Relaxed surfaces of NbGe7GaTi3 (Imm2)

Miller indices refer to the conventional cell with roughly a = 3.7 Å, b = 3.7 Å, c = 28.7 Å. A slab's termination, or an adsorbate's site, needn't be the most stable one. Unless it was free, the lattice is the bulk crystal's, which may come from another functional.

A (001) slab (1 Ga, 7 Ge, 1 Nb and 3 Ti atoms), relaxed in r2SCAN with the first 4 atoms held:
12
Lattice="3.6655 0 0 0 3.6645 0 0 0 27.3778" pbc="T T F"
Ti 0 0 12.254
Ge 1.833 1.832 12.779
Ge 0 1.832 14.564
Ti 1.833 0 15.25
Ge 0 0 7.407
Nb 1.833 1.832 8.05
Ge 1.833 0 10.136
Ga 0 1.832 10.155
Ge 0 0 17.315
Ge 1.833 1.832 17.307
Ti 0 1.832 19.371
Ge 1.833 0 19.964

A (116) slab (5 Ga, 35 Ge, 5 Nb and 15 Ti atoms), relaxed in r2SCAN with the first 12 atoms held:
60
Lattice="5.1831 0 0 -0.002 16.3648 0 0 0 24.2274" pbc="T T F"
Ti 0.002 1.313 11.994
Ge 1.297 3.961 11.951
Ti 3.888 9.422 11.954
Ge 2.592 12.166 11.963
Ge 0.001 6.988 12.113
Ge 2.593 6.979 12.108
Ge 1.296 15.208 12.133
Ga 3.888 15.217 12.138
Ge 2.594 1.775 12.243
Ge 1.297 9.965 12.247
Ti 3.889 4.564 12.277
Nb 0.001 12.731 12.268
Ge 1.183 1.386 7.321
Ge 1.271 6.412 7.253
Ge 5.167 9.519 7.334
Ge 2.614 14.674 7.254
Ga 3.787 1.221 7.432
Ge 2.592 9.524 7.396
Ge 2.669 4.34 7.494
Ge 1.261 12.503 7.495
Ti 3.845 11.982 7.646
Ti 0.076 3.92 7.661
Ti 3.859 6.949 7.832
Nb 5.176 15.111 7.823
Ga 1.312 0.126 9.736
Ti 2.621 2.607 9.742
Ge 3.893 5.121 9.698
Ge 0.021 8.249 9.724
Ti 1.274 10.709 9.745
Ge 0.002 13.303 9.687
Ge 3.889 0.065 9.814
Ge 2.587 8.252 9.754
Ge 0.033 2.877 9.934
Ti 1.338 5.753 9.973
Ge 3.868 11.078 9.975
Nb 2.564 13.943 9.962
Ge 3.875 2.822 14.209
Ti 1.294 8.22 14.236
Ge 0.03 11.03 14.23
Ti 2.572 0.111 14.295
Ge 0.022 0.617 14.517
Ti 1.278 3.27 14.484
Ge 2.559 5.706 14.489
Ge 5.175 5.709 14.487
Nb 2.625 11.426 14.487
Ga 1.294 13.926 14.54
Ge 3.87 13.958 14.491
Ge 3.85 8.829 14.553
Ti 3.854 7.005 16.404
Ti 0.004 15.296 16.467
Ti 3.831 1.954 16.556
Nb 0.091 10.085 16.558
Ge 1.258 1.47 16.726
Ge 2.582 4.442 16.845
Ge 2.686 9.681 16.83
Ga 3.879 12.689 16.838
Ge 5.156 4.468 16.887
Ge 1.248 7.573 16.95
Ge 1.28 12.542 16.895
Ge 2.619 15.711 16.972

A (114) slab (5 Ga, 35 Ge, 5 Nb and 15 Ti atoms), relaxed in r2SCAN with the first 21 atoms held:
60
Lattice="5.1831 0 0 -2.5929 15.3044 0 0 0 26.6444" pbc="T T F"
Ge 1.297 5.332 11.324
Ti 3.889 5.977 11.557
Ti 0.002 2.72 11.761
Ge 2.594 3.214 11.939
Ge 1.298 0.299 12.267
Ga 3.89 0.308 12.27
Ge 0.001 12.57 12.552
Nb 2.593 13.174 12.77
Ti 1.297 9.855 12.952
Ge -1.294 10.435 13.161
Ge 0.002 7.463 13.468
Ge 2.594 7.472 13.472
Ge 3.89 4.454 13.763
Ti 1.298 5.1 13.995
Ti 2.594 1.842 14.2
Ge 0.003 2.337 14.378
Ga -1.294 14.735 14.709
Ge 1.297 14.725 14.705
Ge 2.594 11.692 14.991
Nb 0.002 12.296 15.208
Ti -1.293 8.977 15.391
Ga 3.791 1.861 7.446
Ge 1.227 2.135 7.455
Ge 0.067 14.344 7.509
Nb 2.642 14.906 8.028
Ge -1.316 12.243 8.084
Ti 1.271 11.762 8.305
Ge -0.022 9.289 8.426
Ge 2.556 9.285 8.354
Ge 3.83 6.181 8.784
Ge 0.058 4.133 9.126
Ti 1.242 6.797 9.219
Ti 2.638 3.643 9.362
Ga 1.358 1.187 9.811
Ge 3.952 1.162 9.884
Ge 2.615 13.351 10.129
Nb 0.004 14.025 10.314
Ti -1.32 10.809 10.584
Ge 1.275 11.199 10.743
Ge -0.014 8.384 10.946
Ge 2.596 8.373 10.919
Ge 1.24 9.665 15.635
Ge -0.028 6.571 16.003
Ge 2.584 6.573 16.017
Ge 1.282 3.7 16.153
Ti 3.869 4.177 16.373
Ti -0.035 1.043 16.618
Ge 2.587 1.543 16.727
Ge -1.276 13.732 17.367
Ga 1.318 13.752 17.372
Nb 2.677 11.265 17.455
Ti 1.26 8.15 17.72
Ge 0.096 10.872 17.792
Ge -1.358 8.81 18.166
Ge 0 5.706 18.531
Ti 1.234 3.195 18.59
Ge 2.568 5.712 18.569
Ge 3.849 2.753 18.816
Ti 2.543 0.325 18.878
Ge -0.037 0.64 19.336

A (112) slab (5 Ga, 35 Ge, 5 Nb and 15 Ti atoms), relaxed in r2SCAN with the first 20 atoms held:
60
Lattice="5.1831 0 0 -0.0007 14.6314 0 0 0 26.7346" pbc="T T F"
Ti 2.593 4.681 11.598
Ti 3.888 11.915 11.584
Ge 0.001 5.198 11.691
Ge 1.297 12.522 11.693
Ga 1.297 2.388 12.502
Ge 3.889 2.378 12.5
Ge 2.593 9.642 12.491
Ge 0.001 9.652 12.493
Ge 1.297 6.725 13.283
Ge 0.001 14.066 13.287
Nb 2.594 0.066 13.401
Ti 3.889 7.4 13.404
Ti 0.002 4.222 14.149
Ti 1.297 11.456 14.134
Ge 2.594 4.739 14.242
Ge 3.889 12.063 14.243
Ge 0.002 9.183 15.042
Ge 2.594 9.193 15.043
Ge 1.298 1.919 15.051
Ga 3.89 1.929 15.053
Ge 0.052 10.149 7.192
Ge 3.864 3.311 7.386
Ge 2.642 10.775 7.402
Ga 1.251 3.171 7.48
Ge 0.066 0.337 8.029
Ge 1.202 7.574 8.149
Nb 2.64 0.967 8.423
Ti 3.804 8.216 8.485
Ge 2.644 5.527 8.643
Ge 3.862 12.972 8.783
Ti 0.034 5.206 9.069
Ti 1.283 12.41 9.11
Ge 5.156 10.119 9.85
Ga 3.939 2.841 9.911
Ge 2.553 10.091 9.899
Ge 1.353 2.826 10
Ge 3.789 7.058 10.735
Ge 2.671 14.423 10.73
Nb 0.047 0.508 10.848
Ti 1.246 7.819 10.889
Ge 3.883 6.351 15.754
Ge 2.622 13.698 15.777
Ti 1.289 6.926 15.925
Nb 0.024 14.216 15.915
Ti 3.869 11.055 16.624
Ti 2.563 3.831 16.664
Ge 0.003 4.351 16.692
Ge 1.247 11.732 16.704
Ga 1.319 1.404 17.836
Ge 3.907 1.381 17.816
Ge 2.589 8.717 17.784
Ge 5.167 8.701 17.823
Ti 3.824 6.324 18.243
Nb 2.658 13.591 18.277
Ge 1.269 5.858 18.576
Ge 0.071 13.279 18.687
Ti 5.147 3.489 19.009
Ti 1.276 10.737 18.976
Ge 2.572 3.862 19.412
Ge 3.829 11.283 19.395

A (001) slab (1 Ga, 7 Ge, 1 Nb and 3 Ti atoms), relaxed in RPBE with the first 6 atoms held:
12
Lattice="3.729 0 0 0 3.73 0 0 0 27.433" pbc="T T F"
Ge 0 0 6.126
Nb 1.865 1.865 6.768
Ge 1.865 0 8.872
Ga 0 1.865 8.889
Ti 0 0 11.024
Ge 1.865 1.865 11.532
Ge 0 1.865 13.375
Ti 1.865 0 13.999
Ge 0 0 16.106
Ge 1.865 1.865 16.098
Ti 0 1.865 18.179
Ge 1.865 0 18.777

A (001) slab with H added as an adsorbate (4 Ga, 28 Ge, 1 H, 4 Nb and 12 Ti atoms), relaxed in RPBE with the first 24 atoms held:
49
Lattice="0 7.4599 0 -7.458 -3.73 0 0 0 27.433" pbc="T T F"
Ge -5.594 0 6.136
Ge -1.865 0 6.136
Ge -5.594 3.73 6.136
Ge -1.865 3.73 6.136
Ti -3.729 -1.865 6.731
Ti -3.729 1.865 6.731
Ti 0 1.865 6.731
Ti 0 5.595 6.731
Ge -5.594 -1.865 8.814
Ge -3.729 0 8.806
Ge 0 0 8.806
Ge -5.594 1.865 8.814
Ge -1.865 1.865 8.814
Ge -3.729 3.73 8.806
Ge 0 3.73 8.806
Ge -1.865 5.595 8.814
Ti -5.594 0 10.903
Ti -1.865 0 10.903
Ti -5.594 3.73 10.903
Ti -1.865 3.73 10.903
Ge -3.729 -1.865 11.564
Ge -3.729 1.865 11.564
Ge 0 1.865 11.564
Ge 0 5.595 11.564
Ge -5.594 -1.865 13.401
Ge -5.593 1.865 13.401
Ge -1.864 1.865 13.401
Ge -1.864 5.595 13.403
Ti -3.729 0 13.898
Ti 0 0 13.898
Ti -3.729 3.73 13.898
Ti 0 3.73 13.898
Ga -3.738 -1.865 16.037
Ga -7.448 1.865 16.038
Ga -3.725 1.865 16.041
Ga -0.003 1.865 16.041
Ge -5.593 0 16.06
Ge -1.864 -0.012 16.068
Ge -5.593 3.73 16.06
Ge -1.864 3.742 16.068
Nb -5.578 -1.865 18.159
Nb -5.609 1.865 18.159
Nb -1.864 1.865 18.222
Nb -1.864 5.595 18.161
Ge -7.45 0.001 18.8
Ge -3.736 -0.001 18.8
Ge -7.45 3.729 18.8
Ge -3.736 3.731 18.8
H -1.865 1.865 20.032

A (001) slab with H added as an adsorbate (4 Ga, 28 Ge, 1 H, 4 Nb and 12 Ti atoms), relaxed in RPBE with the first 24 atoms held:
49
Lattice="0 7.4599 0 -7.458 -3.73 0 0 0 27.433" pbc="T T F"
Ge -3.729 0 6.126
Ge 0 0 6.126
Ge -3.729 3.73 6.126
Ge 0 3.73 6.126
Nb -5.594 -1.865 6.768
Nb -5.594 1.865 6.768
Nb -1.865 1.865 6.768
Nb -1.865 5.595 6.768
Ga -3.729 -1.865 8.889
Ge -5.594 0 8.872
Ge -1.865 0 8.872
Ga -3.729 1.865 8.889
Ga 0 1.865 8.889
Ge -5.594 3.73 8.872
Ge -1.865 3.73 8.872
Ga 0 5.595 8.889
Ti -3.729 0 11.024
Ti 0 0 11.024
Ti -3.729 3.73 11.024
Ti 0 3.73 11.024
Ge -5.594 -1.865 11.532
Ge -5.594 1.865 11.532
Ge -1.865 1.865 11.532
Ge -1.865 5.595 11.532
Ge -3.729 -1.861 13.377
Ge -3.729 1.861 13.377
Ge 0 1.869 13.377
Ge 0 5.591 13.377
Ti -5.594 0 13.997
Ti -1.853 0 13.988
Ti -5.594 3.73 13.987
Ti -1.876 3.73 13.988
Ge -5.594 -1.861 16.125
Ge -3.723 0 16.105
Ge -5.594 1.861 16.125
Ge -1.865 1.865 16.09
Ge -7.454 3.73 16.121
Ge -3.734 3.73 16.121
Ge -0.006 3.73 16.105
Ge -1.865 5.595 16.09
Ti -3.724 -1.854 18.173
Ti -3.724 1.854 18.173
Ti -0.005 1.876 18.173
Ti -0.005 5.584 18.173
Ge -1.846 0 18.749
Ge -1.883 3.73 18.749
Ge -5.594 0 18.785
Ge -5.594 3.73 19.235
H -5.594 3.73 20.816

A (001) slab (4 Ga, 28 Ge, 4 Nb and 12 Ti atoms), relaxed in RPBE with the first 24 atoms held:
48
Lattice="0 7.4599 0 -7.458 -3.73 0 0 0 27.433" pbc="T T F"
Ge -5.594 0 6.136
Ge -1.865 0 6.136
Ge -5.594 3.73 6.136
Ge -1.865 3.73 6.136
Ti -3.729 -1.865 6.731
Ti -3.729 1.865 6.731
Ti 0 1.865 6.731
Ti 0 5.595 6.731
Ge -5.594 -1.865 8.814
Ge -3.729 0 8.806
Ge 0 0 8.806
Ge -5.594 1.865 8.814
Ge -1.865 1.865 8.814
Ge -3.729 3.73 8.806
Ge 0 3.73 8.806
Ge -1.865 5.595 8.814
Ti -5.594 0 10.903
Ti -1.865 0 10.903
Ti -5.594 3.73 10.903
Ti -1.865 3.73 10.903
Ge -3.729 -1.865 11.564
Ge -3.729 1.865 11.564
Ge 0 1.865 11.564
Ge 0 5.595 11.564
Ge -5.593 -1.865 13.399
Ge -5.594 1.865 13.399
Ge -1.864 1.865 13.399
Ge -1.864 5.595 13.4
Ti -3.729 0.001 13.9
Ti 0 0.001 13.9
Ti -3.729 3.729 13.9
Ti 0 3.729 13.9
Ga -3.729 -1.865 16.035
Ga -3.728 1.865 16.035
Ga 0 1.865 16.035
Ga 0 5.595 16.035
Ge -5.593 0 16.055
Ge -1.864 0 16.056
Ge -5.593 3.73 16.055
Ge -1.864 3.73 16.056
Nb -5.593 -1.865 18.157
Nb -5.593 1.865 18.157
Nb -1.864 1.865 18.157
Nb -1.864 5.595 18.157
Ge -3.729 0 18.801
Ge 0 0 18.802
Ge -3.729 3.73 18.801
Ge 0 3.73 18.802

A (001) slab with N added as an adsorbate (4 Ga, 28 Ge, 1 N, 4 Nb and 12 Ti atoms), relaxed in RPBE with the first 24 atoms held:
49
Lattice="0 7.4599 0 -7.458 -3.73 0 0 0 27.433" pbc="T T F"
Ge -3.729 0 6.126
Ge 0 0 6.126
Ge -3.729 3.73 6.126
Ge 0 3.73 6.126
Nb -5.594 -1.865 6.768
Nb -5.594 1.865 6.768
Nb -1.865 1.865 6.768
Nb -1.865 5.595 6.768
Ga -3.729 -1.865 8.889
Ge -5.594 0 8.872
Ge -1.865 0 8.872
Ga -3.729 1.865 8.889
Ga 0 1.865 8.889
Ge -5.594 3.73 8.872
Ge -1.865 3.73 8.872
Ga 0 5.595 8.889
Ti -3.729 0 11.024
Ti 0 0 11.024
Ti -3.729 3.73 11.024
Ti 0 3.73 11.024
Ge -5.594 -1.865 11.532
Ge -5.594 1.865 11.532
Ge -1.865 1.865 11.532
Ge -1.865 5.595 11.532
Ge -3.729 -1.865 13.383
Ge -3.729 1.865 13.383
Ge 0 1.871 13.376
Ge 0 5.589 13.376
Ti -5.593 0 13.998
Ti -1.867 0 13.985
Ti -5.591 3.73 13.985
Ti -1.865 3.73 13.998
Ge 0 0 16.049
Ge -5.594 -1.868 16.122
Ge -3.737 0 16.13
Ge -5.594 1.868 16.122
Ge -1.864 1.862 16.122
Ge -3.721 3.73 16.13
Ge 0 3.73 16.088
Ge -1.864 5.598 16.122
Ti -3.729 -1.865 18.187
Ti 0 1.81 18.187
Ti -3.729 1.865 18.187
Ti 0 5.65 18.187
Ge -5.606 0 18.778
Ge -1.852 3.73 18.778
Ge -1.978 0 19.166
N 0 0 19.227
Ge -5.48 3.73 19.166

A (001) slab (4 Ga, 28 Ge, 4 Nb and 12 Ti atoms), relaxed in RPBE with the first 24 atoms held:
48
Lattice="0 7.4599 0 -7.458 -3.73 0 0 0 27.433" pbc="T T F"
Ge -3.729 0 6.126
Ge 0 0 6.126
Ge -3.729 3.73 6.126
Ge 0 3.73 6.126
Nb -5.594 -1.865 6.768
Nb -5.594 1.865 6.768
Nb -1.865 1.865 6.768
Nb -1.865 5.595 6.768
Ga -3.729 -1.865 8.889
Ge -5.594 0 8.872
Ge -1.865 0 8.872
Ga -3.729 1.865 8.889
Ga 0 1.865 8.889
Ge -5.594 3.73 8.872
Ge -1.865 3.73 8.872
Ga 0 5.595 8.889
Ti -3.729 0 11.024
Ti 0 0 11.024
Ti -3.729 3.73 11.024
Ti 0 3.73 11.024
Ge -5.594 -1.865 11.532
Ge -5.594 1.865 11.532
Ge -1.865 1.865 11.532
Ge -1.865 5.595 11.532
Ge -3.729 -1.865 13.376
Ge -3.729 1.865 13.376
Ge 0 1.863 13.376
Ge 0 5.597 13.376
Ti -5.594 0 14.004
Ti -1.865 0 14.006
Ti -5.593 3.73 14.006
Ti -1.864 3.73 14.004
Ge -5.594 -1.865 16.106
Ge -3.729 0 16.11
Ge 0 0 16.114
Ge -5.594 1.865 16.106
Ge -1.864 1.865 16.106
Ge -3.729 3.73 16.11
Ge 0 3.73 16.111
Ge -1.864 5.595 16.106
Ti -3.729 -1.865 18.184
Ti -3.729 1.865 18.184
Ti 0 1.867 18.185
Ti 0 5.593 18.185
Ge -5.592 0 18.775
Ge -1.864 0 18.773
Ge -5.594 3.73 18.773
Ge -1.866 3.73 18.775
